Relaxed structures from a DFT study of the bcc Mo(110) / CsCl-type RhAl(110) junction

They can include metastable forms and reference structures, such as a clean host or a free molecule. Learned potentials proposed many of the starting structures, and made any amorphous part.

The stack (10 Al, 20 Mo and 10 Rh atoms), relaxed in r2SCAN under constraints:
40
Lattice="5.3082 0 0 -1.7694 5.0046 0 0 0 33" pbc="T T F"
Mo 0.885 1.251 6.5
Mo 3.539 1.251 6.5
Mo 0 3.753 6.5
Mo 2.654 3.753 6.5
Mo 0 0 8.783
Mo 2.654 0 8.783
Mo -0.885 2.502 8.783
Mo 1.769 2.502 8.783
Mo 0.885 1.251 11.049
Mo 2.654 3.753 11.049
Mo 3.539 1.251 11.078
Mo 0 3.753 11.078
Mo 2.654 0 13.316
Mo -0.885 2.502 13.316
Mo 0 0 13.363
Mo 1.769 2.502 13.362
Mo 0.885 1.251 15.609
Mo 3.539 1.251 15.61
Mo 0 3.753 15.61
Mo 2.654 3.753 15.609
Al 0 0 17.867
Rh 2.654 0 17.865
Rh -0.884 2.502 17.865
Al 1.77 2.502 17.867
Rh 0.885 1.251 19.949
Al 3.539 1.251 19.93
Al 0 3.753 19.93
Rh 2.654 3.753 19.949
Al 0 0 22.005
Rh 2.654 0 21.996
Rh -0.885 2.502 21.996
Al 1.77 2.502 22.005
Rh 0.885 1.251 24.054
Al 3.539 1.251 24.054
Al 0 3.753 24.054
Rh 2.654 3.753 24.054
Al 0 0 26.114
Rh 2.654 0 26.114
Rh -0.885 2.502 26.114
Al 1.77 2.502 26.114

One of the parted halves (20 Mo atoms), relaxed in r2SCAN with the first 8 atoms held:
20
Lattice="5.3082 0 0 -1.7694 5.0046 0 0 0 33" pbc="T T F"
Mo 0.885 1.251 6.5
Mo 3.539 1.251 6.5
Mo 0 3.753 6.5
Mo 2.654 3.753 6.5
Mo 0 0 8.783
Mo 2.654 0 8.783
Mo -0.885 2.502 8.783
Mo 1.769 2.502 8.783
Mo 0.886 1.252 11.062
Mo 3.54 1.252 11.062
Mo 0.001 3.754 11.062
Mo 2.655 3.755 11.062
Mo 0.002 0.003 13.344
Mo 2.656 0.003 13.343
Mo -0.883 2.505 13.343
Mo 1.772 2.505 13.343
Mo 0.888 1.254 15.552
Mo 3.542 1.255 15.552
Mo 0.004 3.757 15.552
Mo 2.656 3.758 15.552

One of the parted halves (10 Al and 10 Rh atoms), relaxed in r2SCAN with the first 8 atoms held:
20
Lattice="5.3082 0 0 -1.7694 5.0046 0 0 0 33" pbc="T T F"
Rh 0.885 1.251 24.054
Al 3.539 1.251 24.054
Al 0 3.753 24.054
Rh 2.654 3.753 24.054
Al 0 0 26.114
Rh 2.654 0 26.114
Rh -0.885 2.502 26.114
Al 1.77 2.502 26.114
Al 5.305 0 17.836
Al 1.766 2.503 17.836
Rh 2.651 0.001 17.96
Rh 4.42 2.503 17.96
Al 3.537 1.251 19.908
Al -0.002 3.754 19.908
Rh 0.883 1.252 19.976
Rh 2.652 3.753 19.976
Rh 2.653 0 22.001
Al 5.307 0 22.001
Al 1.768 2.503 22.001
Rh 4.422 2.503 22.001
